Relaxed structures: P4/nmm BaHfN2(001) on R3m GeTe(11-20)

6 cells of BaHfN2(001) on 4 of GeTe(11-20), with [110] along [2-201]; the film is strained by +4.1% and −2.3% in the plane and −0.5% along its normal. The learned potential PET-MAD placed the film on the substrate, for up to three pairs of terminations. DFT then relaxed up to 6 Å on each side of the interface, with the rest of the substrate held and the rest of the film rigid, and the same atoms of each slab alone.

The interface (36 Ba, 44 Ge, 36 Hf, 72 N and 44 Te atoms), relaxed in r2SCAN+rVV10:
232
Lattice="0.281 6.0019 0 -17.278 0 0 0 0 60.48" pbc="T T F"
Te -13.173 2.761 6.869
Te -8.854 2.761 6.869
Te -4.534 2.761 6.869
Te -0.215 2.761 6.869
Ge -13.258 0.068 7.139
Ge -8.939 0.068 7.139
Ge -4.619 0.068 7.139
Ge -0.3 0.068 7.139
Ge -15.198 2.937 8.75
Ge -10.879 2.937 8.75
Ge -6.559 2.937 8.75
Ge -2.24 2.937 8.75
Te -15.194 5.783 8.943
Te -10.875 5.783 8.943
Te -6.555 5.783 8.943
Te -2.236 5.783 8.943
Te -13.136 2.795 11.136
Te -8.817 2.795 11.136
Te -4.497 2.795 11.136
Te -0.178 2.795 11.136
Ge -13.045 0.078 11.215
Ge -8.726 0.078 11.215
Ge -4.406 0.078 11.215
Ge -0.087 0.078 11.215
Ge -14.996 2.988 13.2
Ge -10.677 2.988 13.2
Ge -6.358 2.988 13.2
Ge -2.038 2.988 13.2
Te -15.145 5.795 13.2
Te -10.825 5.795 13.2
Te -6.506 5.795 13.2
Te -2.186 5.795 13.2
Te -13.126 2.794 15.288
Te -8.806 2.794 15.288
Te -4.487 2.794 15.288
Te -0.167 2.794 15.288
Ge -12.696 5.989 15.288
Ge -8.377 5.989 15.288
Ge -4.057 5.989 15.288
Ge 0.262 5.989 15.288
Ge -14.996 2.988 17.376
Ge -10.677 2.988 17.376
Ge -6.358 2.988 17.376
Ge -2.038 2.988 17.376
Te -15.145 5.795 17.376
Te -10.825 5.795 17.376
Te -6.506 5.795 17.376
Te -2.186 5.795 17.376
Te -13.126 2.794 19.464
Te -8.806 2.794 19.464
Te -4.487 2.794 19.464
Te -0.167 2.794 19.464
Ge -12.696 5.989 19.464
Ge -8.377 5.989 19.464
Ge -4.057 5.989 19.464
Ge 0.262 5.989 19.464
Ge -14.996 2.988 21.553
Ge -10.677 2.988 21.553
Ge -6.358 2.988 21.553
Ge -2.038 2.988 21.553
Te -15.145 5.795 21.553
Te -10.825 5.795 21.553
Te -6.506 5.795 21.553
Te -2.186 5.795 21.553
Ge -13.059 0.041 23.548
Ge -8.731 0.007 23.535
Ge -4.415 0.047 23.54
Ge -0.109 0.025 23.535
Te -13.144 2.762 23.646
Te -8.828 2.753 23.636
Te -4.498 2.775 23.625
Te -0.204 2.771 23.642
Ge -15.141 2.809 25.848
Ge -10.811 2.87 25.811
Ge -6.541 2.912 25.847
Ge -2.188 2.908 25.838
Te -10.871 5.724 25.833
Te -6.55 5.74 25.832
Te -15.131 5.778 25.765
Te -2.209 5.759 25.804
Ge -4.57 0.025 27.631
Ge -0.197 0.022 27.561
Ge -8.919 0.029 27.656
Te -8.826 2.698 27.74
Ge -12.953 5.551 27.674
Te -4.599 2.67 27.777
Te -0.224 2.708 27.764
Te -13.203 2.852 27.794
Ba -6.787 1.412 30.827
Ba -15.379 4.096 30.784
Ba -12.603 1.196 30.934
Ba -9.554 4.32 30.909
Ba -3.792 4.299 30.919
Ba -1.082 1.186 30.956
N -9.704 1.182 31.324
N -3.954 1.194 31.33
N -15.48 1.351 31.33
N -6.676 4.178 31.33
N -0.913 4.335 31.342
N -12.427 4.355 31.318
Hf -3.951 1.249 33.281
Hf -15.466 1.272 33.28
Hf -9.698 1.251 33.272
Hf -12.448 4.277 33.267
Hf -6.683 4.255 33.279
Hf -0.919 4.272 33.287
N -13.952 2.772 33.897
N -8.193 2.756 33.903
N -2.436 2.761 33.883
N -16.694 5.777 33.917
N -10.933 5.765 33.913
N -5.172 5.753 33.913
N -16.83 2.769 34.106
N -11.074 2.766 34.072
N -5.315 2.755 34.099
N -13.808 5.776 34.094
N -8.055 5.754 34.096
N -2.295 5.765 34.101
Hf -12.581 1.27 34.669
Hf -6.826 1.256 34.668
Hf -1.066 1.268 34.673
Hf -15.32 4.271 34.667
Hf -9.566 4.259 34.668
Hf -3.803 4.257 34.67
N -12.583 1.262 36.649
N -6.824 1.262 36.649
N -1.065 1.262 36.649
N -15.322 4.263 36.649
N -9.563 4.263 36.649
N -3.804 4.263 36.649
Ba -15.463 1.265 36.859
Ba -9.704 1.265 36.859
Ba -3.944 1.265 36.859
Ba -12.443 4.266 36.859
Ba -6.684 4.266 36.859
Ba -0.924 4.266 36.859
Ba -12.584 1.266 39.388
Ba -6.824 1.266 39.388
Ba -1.065 1.266 39.388
Ba -15.323 4.267 39.388
Ba -9.563 4.267 39.388
Ba -3.804 4.267 39.388
N -15.464 1.263 39.599
N -9.704 1.263 39.599
N -3.945 1.263 39.599
N -12.443 4.264 39.599
N -6.684 4.264 39.599
N -0.925 4.264 39.599
Hf -15.464 1.263 41.576
Hf -9.704 1.263 41.576
Hf -3.945 1.263 41.576
Hf -12.444 4.263 41.576
Hf -6.684 4.263 41.576
Hf -0.925 4.263 41.576
N -13.954 2.763 42.188
N -8.194 2.763 42.188
N -2.435 2.763 42.188
N -16.693 5.764 42.188
N -10.934 5.764 42.188
N -5.174 5.764 42.188
N -16.833 2.762 42.37
N -11.073 2.762 42.37
N -5.314 2.762 42.37
N -13.813 5.763 42.37
N -8.053 5.763 42.37
N -2.294 5.763 42.37
Hf -12.584 1.264 42.982
Hf -6.824 1.264 42.982
Hf -1.065 1.264 42.982
Hf -15.323 4.265 42.982
Hf -9.564 4.265 42.982
Hf -3.804 4.265 42.982
N -12.583 1.262 44.96
N -6.824 1.262 44.96
N -1.065 1.262 44.96
N -15.322 4.263 44.96
N -9.563 4.263 44.96
N -3.804 4.263 44.96
Ba -15.463 1.265 45.169
Ba -9.704 1.265 45.169
Ba -3.944 1.265 45.169
Ba -12.443 4.266 45.169
Ba -6.684 4.266 45.169
Ba -0.924 4.266 45.169
Ba -12.584 1.266 47.698
Ba -6.824 1.266 47.698
Ba -1.065 1.266 47.698
Ba -15.323 4.267 47.698
Ba -9.563 4.267 47.698
Ba -3.804 4.267 47.698
N -15.464 1.263 47.909
N -9.704 1.263 47.909
N -3.945 1.263 47.909
N -12.443 4.264 47.909
N -6.684 4.264 47.909
N -0.925 4.264 47.909
Hf -15.463 1.262 49.882
Hf -9.704 1.262 49.882
Hf -3.945 1.262 49.882
Hf -12.443 4.263 49.882
Hf -6.684 4.263 49.882
Hf -0.924 4.263 49.882
N -13.953 2.76 50.472
N -8.194 2.76 50.472
N -2.435 2.76 50.472
N -16.692 5.761 50.472
N -10.933 5.761 50.472
N -5.174 5.761 50.472
N -16.833 2.762 50.685
N -11.073 2.762 50.685
N -5.314 2.762 50.685
N -13.813 5.763 50.685
N -8.053 5.763 50.685
N -2.294 5.763 50.685
Hf -12.582 1.263 51.284
Hf -6.823 1.263 51.284
Hf -1.064 1.263 51.284
Hf -15.322 4.264 51.284
Hf -9.562 4.264 51.284
Hf -3.803 4.264 51.284
N -12.584 1.257 53.241
N -6.825 1.257 53.241
N -1.066 1.257 53.241
N -15.323 4.258 53.241
N -9.564 4.258 53.241
N -3.805 4.258 53.241
Ba -15.458 1.266 53.561
Ba -9.699 1.266 53.561
Ba -3.94 1.266 53.561
Ba -12.438 4.267 53.561
Ba -6.679 4.267 53.561
Ba -0.92 4.267 53.561

The strained slab of P4/nmm BaHfN2(001) alone (36 Ba, 36 Hf and 72 N atoms), relaxed in r2SCAN+rVV10:
144
Lattice="0.281 6.0019 0 -17.278 0 0 0 0 35.84" pbc="T T F"
Ba -12.58 1.433 6.698
Ba -6.819 1.433 6.698
Ba -1.062 1.433 6.698
Ba -15.319 4.435 6.698
Ba -9.562 4.435 6.698
Ba -3.801 4.433 6.698
N -15.462 1.224 6.977
N -9.704 1.224 6.977
N -3.944 1.226 6.976
N -12.441 4.226 6.977
N -6.681 4.226 6.977
N -0.923 4.226 6.976
Hf -15.457 1.286 8.933
Hf -9.697 1.286 8.933
Hf -3.938 1.286 8.933
Hf -12.437 4.287 8.934
Hf -6.677 4.287 8.933
Hf -0.918 4.287 8.933
N -13.945 2.778 9.541
N -8.186 2.778 9.541
N -2.427 2.778 9.541
N -16.685 5.779 9.541
N -10.925 5.779 9.542
N -5.166 5.779 9.542
N -16.832 2.779 9.734
N -11.072 2.779 9.734
N -5.313 2.779 9.734
N -13.811 5.78 9.734
N -8.052 5.78 9.734
N -2.293 5.78 9.734
Hf -12.578 1.278 10.337
Hf -6.818 1.278 10.337
Hf -1.059 1.278 10.337
Hf -15.317 4.279 10.337
Hf -9.557 4.279 10.337
Hf -3.798 4.279 10.337
N -12.578 1.275 12.307
N -6.819 1.275 12.307
N -1.059 1.275 12.307
N -15.317 4.276 12.307
N -9.558 4.276 12.307
N -3.799 4.276 12.307
Ba -15.458 1.277 12.516
Ba -9.698 1.277 12.516
Ba -3.939 1.277 12.516
Ba -12.438 4.278 12.516
Ba -6.678 4.278 12.516
Ba -0.919 4.278 12.516
Ba -12.578 1.278 15.045
Ba -6.819 1.278 15.045
Ba -1.06 1.278 15.045
Ba -15.318 4.279 15.045
Ba -9.558 4.279 15.045
Ba -3.799 4.279 15.045
N -15.458 1.276 15.256
N -9.699 1.276 15.256
N -3.94 1.276 15.256
N -12.438 4.277 15.256
N -6.679 4.277 15.256
N -0.92 4.277 15.256
Hf -15.459 1.275 17.233
Hf -9.699 1.275 17.233
Hf -3.94 1.275 17.233
Hf -12.438 4.276 17.233
Hf -6.679 4.276 17.233
Hf -0.92 4.276 17.233
N -13.949 2.776 17.846
N -8.189 2.776 17.846
N -2.43 2.776 17.846
N -16.688 5.777 17.846
N -10.928 5.777 17.846
N -5.169 5.777 17.846
N -16.828 2.775 18.028
N -11.068 2.775 18.028
N -5.309 2.775 18.028
N -13.808 5.776 18.028
N -8.048 5.776 18.028
N -2.289 5.776 18.028
Hf -12.579 1.276 18.64
Hf -6.819 1.276 18.64
Hf -1.06 1.276 18.64
Hf -15.318 4.277 18.64
Hf -9.558 4.277 18.64
Hf -3.799 4.277 18.64
N -12.578 1.275 20.617
N -6.819 1.275 20.617
N -1.059 1.275 20.617
N -15.317 4.276 20.617
N -9.558 4.276 20.617
N -3.799 4.276 20.617
Ba -15.458 1.277 20.827
Ba -9.698 1.277 20.827
Ba -3.939 1.277 20.827
Ba -12.438 4.278 20.827
Ba -6.678 4.278 20.827
Ba -0.919 4.278 20.827
Ba -12.578 1.278 23.356
Ba -6.819 1.278 23.356
Ba -1.06 1.278 23.356
Ba -15.318 4.279 23.356
Ba -9.558 4.279 23.356
Ba -3.799 4.279 23.356
N -15.458 1.276 23.567
N -9.699 1.276 23.567
N -3.94 1.276 23.567
N -12.438 4.277 23.567
N -6.679 4.277 23.567
N -0.92 4.277 23.567
Hf -15.458 1.275 25.54
Hf -9.699 1.275 25.54
Hf -3.939 1.275 25.54
Hf -12.438 4.276 25.54
Hf -6.679 4.276 25.54
Hf -0.919 4.276 25.54
N -13.948 2.773 26.129
N -8.189 2.773 26.129
N -2.429 2.773 26.129
N -16.687 5.774 26.129
N -10.928 5.774 26.129
N -5.169 5.774 26.129
N -16.828 2.774 26.343
N -11.068 2.774 26.343
N -5.309 2.774 26.343
N -13.807 5.775 26.343
N -8.048 5.775 26.343
N -2.289 5.775 26.343
Hf -12.577 1.275 26.942
Hf -6.818 1.275 26.942
Hf -1.059 1.275 26.942
Hf -15.316 4.276 26.942
Hf -9.557 4.276 26.942
Hf -3.798 4.276 26.942
N -12.579 1.27 28.899
N -6.82 1.27 28.899
N -1.06 1.27 28.899
N -15.318 4.271 28.899
N -9.559 4.271 28.899
N -3.8 4.271 28.899
Ba -15.453 1.279 29.218
Ba -9.694 1.279 29.218
Ba -3.935 1.279 29.218
Ba -12.433 4.28 29.218
Ba -6.674 4.28 29.218
Ba -0.914 4.28 29.218
